Relaxed crystal structures

Mn2Pd2B (P4/mmm), relaxed in r2SCAN:
{"group": "P4/mmm", "cell": {"a": 4.105, "c": 4.042}, "sites": [["B", "1a", 0, 0, 0], ["Mn", "2f", 0, 0.5, 0], ["Pd", "1b", 0, 0, 0.5], ["Pd", "1d", 0.5, 0.5, 0.5]]}

Mn2Pd6B (P4/mmm), relaxed in r2SCAN:
{"group": "P4/mmm", "cell": {"a": 5.594, "c": 4.133}, "sites": [["B", "1b", 0, 0, 0.5], ["Mn", "2f", 0, 0.5, 0], ["Pd", "1a", 0, 0, 0], ["Pd", "1c", 0.5, 0.5, 0], ["Pd", "4k", 0.2577, 0.2577, 0.5]]}

Mn2Pd4As (P-4m2), relaxed in r2SCAN:
{"group": "P-4m2", "cell": {"a": 3.993, "c": 6.994}, "sites": [["As", "1a", 0, 0, 0], ["Mn", "2g", 0, 0.5, 0.2471], ["Pd", "2g", 0, 0.5, 0.788], ["Pd", "1c", 0.5, 0.5, 0.5], ["Pd", "1d", 0, 0, 0.5]]}

Pd2MnIn (Pmma), relaxed in r2SCAN:
{"group": "Pmma", "cell": {"a": 5.605, "b": 4.25, "c": 5.485}, "sites": [["Mn", "2a", 0, 0, 0], ["Pd", "2c", 0, 0, 0.5], ["Pd", "2f", 0.25, 0.5, 0.8132], ["In", "2f", 0.25, 0.5, 0.3085]]}

MgMnPd2 (Pmma), relaxed in r2SCAN:
{"group": "Pmma", "cell": {"a": 5.532, "b": 4.146, "c": 5.388}, "sites": [["Mn", "2a", 0, 0, 0], ["Pd", "2c", 0, 0, 0.5], ["Pd", "2f", 0.25, 0.5, 0.8059], ["Mg", "2f", 0.25, 0.5, 0.3086]]}

MnPd2Zn (Pmma), relaxed in r2SCAN:
{"group": "Pmma", "cell": {"a": 5.516, "b": 3.982, "c": 5.312}, "sites": [["Mn", "2a", 0, 0, 0], ["Pd", "2c", 0, 0, 0.5], ["Pd", "2f", 0.25, 0.5, 0.7924], ["Zn", "2f", 0.25, 0.5, 0.2926]]}

MnPdZn (Pnma), relaxed in r2SCAN:
{"group": "Pnma", "cell": {"a": 5.528, "b": 3.854, "c": 8.126}, "sites": [["Mn", "4c", 0.0995, 0.25, 0.2539], ["Pd", "4c", 0.1491, 0.25, 0.5889], ["Zn", "4c", 0.6443, 0.25, 0.58]]}

Mn3Pd4In (Pmma), relaxed in r2SCAN:
{"group": "Pmma", "cell": {"a": 11.081, "b": 4.106, "c": 5.464}, "sites": [["Mn", "2a", 0, 0, 0], ["Pd", "2c", 0, 0, 0.5], ["Mn", "4j", 0.12, 0.5, 0.2797], ["Pd", "4j", 0.1165, 0.5, 0.7893], ["In", "2e", 0.25, 0, 0.5824], ["Pd", "2e", 0.25, 0, 0.0792]]}
